Relaxed structures from a DFT study of acetic acid adsorbed on TiN(111), with a full layer of O in the places of the next N

They can include metastable forms and reference structures, such as a clean host or a free molecule. Learned potentials proposed many of the starting structures, and made any amorphous part.

A slab (C2H4N36O26Ti48), relaxed in rev-vdW-DF2 with the first 48 atoms held:
116
Lattice="10.362 0 0 -5.181 8.9737 0 0 0 30.042" pbc="T T F"
O 1.727 0 5.007
O 6.908 0 5.007
O -0.863 1.496 5.007
O 4.317 1.496 5.007
O 1.727 2.991 5.007
O 6.908 2.991 5.007
O -0.863 4.487 5.007
O 4.317 4.487 5.007
O -3.454 5.982 5.007
O 1.727 5.982 5.007
O -0.863 7.479 5.007
O 4.317 7.479 5.007
Ti 3.454 0 5.958
Ti 8.635 0 5.958
Ti 0.863 1.496 5.958
Ti 6.045 1.496 5.958
Ti -1.727 2.991 5.958
Ti 3.454 2.991 5.958
Ti 0.863 4.487 5.958
Ti 6.045 4.487 5.958
Ti -1.727 5.982 5.958
Ti 3.454 5.982 5.958
Ti -4.317 7.479 5.958
Ti 0.863 7.479 5.958
N 0 0 7.18
N 5.181 0 7.18
N 2.591 1.496 7.18
N 7.772 1.496 7.18
N 0 2.991 7.18
N 5.181 2.991 7.18
N -2.591 4.487 7.18
N 2.591 4.487 7.18
N 0 5.982 7.18
N 5.181 5.982 7.18
N -2.591 7.479 7.18
N 2.591 7.479 7.18
Ti 1.727 0 8.401
Ti 6.908 0 8.401
Ti -0.863 1.496 8.401
Ti 4.317 1.496 8.401
Ti 1.727 2.991 8.401
Ti 6.908 2.991 8.401
Ti -0.863 4.487 8.401
Ti 4.317 4.487 8.401
Ti -3.454 5.982 8.401
Ti 1.727 5.982 8.401
Ti -0.863 7.479 8.401
Ti 4.317 7.479 8.401
N 0.863 1.488 9.629
N 6.043 1.499 9.63
N 3.461 3.008 9.611
N 8.641 2.978 9.611
N 0.862 4.487 9.63
N 6.044 4.495 9.627
N -1.728 5.988 9.626
N 3.46 5.988 9.628
N -4.311 7.479 9.62
N 0.849 7.479 9.612
N -1.73 8.971 9.628
N 3.46 8.972 9.629
Ti 2.611 1.534 10.787
Ti -0.006 2.969 10.841
Ti 5.174 3.02 10.844
Ti -2.569 4.454 10.789
Ti 2.549 7.48 10.802
Ti -0.008 8.963 10.848
Ti 7.788 1.487 10.852
Ti 2.61 4.502 10.851
Ti -0.007 5.997 10.854
Ti 5.2 6.031 10.891
Ti -2.624 7.481 10.9
Ti 5.202 8.93 10.886
N 1.754 0.055 12.027
N 6.937 5.93 12.026
N 4.269 7.481 12.034
N -0.859 1.507 12.066
N 4.314 1.504 12.075
N 1.739 2.999 12.07
N 6.919 2.985 12.074
N -0.865 4.482 12.079
N 4.322 4.479 12.067
N 1.724 5.99 12.083
N -0.882 7.48 12.073
N 1.724 8.971 12.084
Ti 8.697 0.011 13.207
Ti 0.891 1.464 13.232
Ti 6.069 4.53 13.231
Ti 3.51 5.98 13.204
Ti -1.78 6.003 13.259
Ti 0.774 7.488 13.286
Ti -1.778 8.967 13.256
Ti 6.058 1.493 13.372
Ti -1.72 3.019 13.377
Ti 3.457 2.986 13.381
Ti 0.867 4.509 13.366
O 0.002 3 14.246
O 5.18 2.979 14.249
O 5.18 0.014 14.258
O 2.587 1.502 14.266
O 7.773 1.498 14.253
O 2.589 4.481 14.255
O 7.765 4.485 14.268
O -0.003 5.973 14.259
O 0.018 0.019 14.373
O 5.198 5.97 14.372
O -2.639 7.48 14.379
O 2.592 7.48 14.384
Ti 5.991 7.481 15.04
H 2.745 7.478 15.354
O 4.293 7.478 16.567
O -3.921 7.487 16.99
C 5.215 7.486 17.426
C 4.967 7.499 18.898
H 3.894 7.462 19.109
H 5.407 8.41 19.328
H 5.479 6.644 19.36

A slab (C2H4N36O26Ti48), relaxed in vdW-DF2 with the first 48 atoms held:
116
Lattice="10.6041 0 0 -5.3021 9.1834 0 0 0 30.744" pbc="T T F"
O 1.768 0 5.124
O 7.069 0 5.124
O -0.883 1.531 5.124
O 4.418 1.531 5.124
O 1.768 3.061 5.124
O 7.069 3.061 5.124
O -0.883 4.592 5.124
O 4.418 4.592 5.124
O -3.535 6.122 5.124
O 1.768 6.122 5.124
O -0.883 7.653 5.124
O 4.418 7.653 5.124
Ti 3.534 0 6.098
Ti 8.837 0 6.098
Ti 0.883 1.531 6.098
Ti 6.186 1.531 6.098
Ti -1.768 3.061 6.098
Ti 3.534 3.061 6.098
Ti 0.883 4.592 6.098
Ti 6.186 4.592 6.098
Ti -1.768 6.122 6.098
Ti 3.534 6.122 6.098
Ti -4.418 7.653 6.098
Ti 0.883 7.653 6.098
N 0 0 7.348
N 5.302 0 7.348
N 2.651 1.531 7.348
N 7.953 1.531 7.348
N 0 3.061 7.348
N 5.302 3.061 7.348
N -2.651 4.592 7.348
N 2.651 4.592 7.348
N 0 6.122 7.348
N 5.302 6.122 7.348
N -2.651 7.653 7.348
N 2.651 7.653 7.348
Ti 1.768 0 8.597
Ti 7.069 0 8.597
Ti -0.883 1.531 8.597
Ti 4.418 1.531 8.597
Ti 1.768 3.061 8.597
Ti 7.069 3.061 8.597
Ti -0.883 4.592 8.597
Ti 4.418 4.592 8.597
Ti -3.535 6.122 8.597
Ti 1.768 6.122 8.597
Ti -0.883 7.653 8.597
Ti 4.418 7.653 8.597
N -1.761 3.048 9.834
N 3.542 3.078 9.833
N -4.41 7.654 9.841
N 0.868 7.654 9.835
N 0.883 1.524 9.853
N 6.184 1.534 9.857
N 0.881 4.59 9.857
N 6.186 4.598 9.852
N -1.768 6.125 9.85
N 3.539 6.127 9.854
N -1.77 9.182 9.852
N 3.539 9.181 9.854
Ti 2.676 1.579 11.036
Ti -2.627 4.549 11.037
Ti 7.975 1.524 11.108
Ti -0.013 3.026 11.095
Ti 5.287 3.1 11.098
Ti 2.676 4.603 11.106
Ti -0.009 6.138 11.105
Ti 2.597 7.653 11.051
Ti 5.331 9.122 11.148
Ti -0.01 9.171 11.099
Ti 5.328 6.189 11.151
Ti -2.694 7.656 11.173
N 1.801 0.07 12.293
N -0.879 1.538 12.345
N 1.782 3.067 12.347
N 4.423 4.588 12.347
N 7.106 6.056 12.292
N 4.351 7.656 12.303
N 4.412 1.544 12.352
N 7.083 3.057 12.35
N -0.889 4.58 12.357
N 1.763 6.131 12.363
N -0.902 7.655 12.354
N 1.762 9.177 12.365
Ti 8.915 0.009 13.51
Ti 0.906 1.482 13.532
Ti 6.207 4.65 13.53
Ti 3.606 6.121 13.506
Ti -1.829 6.157 13.566
Ti 0.773 7.665 13.615
Ti -1.827 9.164 13.561
Ti 6.204 1.525 13.681
Ti -1.759 3.104 13.749
Ti 0.89 4.621 13.674
Ti 3.535 3.039 13.754
O 5.304 0.021 14.566
O 2.648 1.542 14.582
O 7.957 1.547 14.56
O 5.293 3.047 14.557
O -0.005 3.073 14.555
O 2.652 4.574 14.563
O 7.947 4.585 14.584
O 0.001 6.109 14.567
O 0.031 0 14.691
O 5.332 6.128 14.688
O -2.719 7.656 14.705
O 2.646 7.654 14.699
Ti 6.135 7.654 15.393
H 2.775 7.651 15.667
O 4.365 7.649 16.97
O -4.071 7.626 17.373
C 5.295 7.62 17.82
C 5.065 7.571 19.306
H 4.003 7.622 19.528
H 5.485 6.644 19.702
H 5.593 8.398 19.784
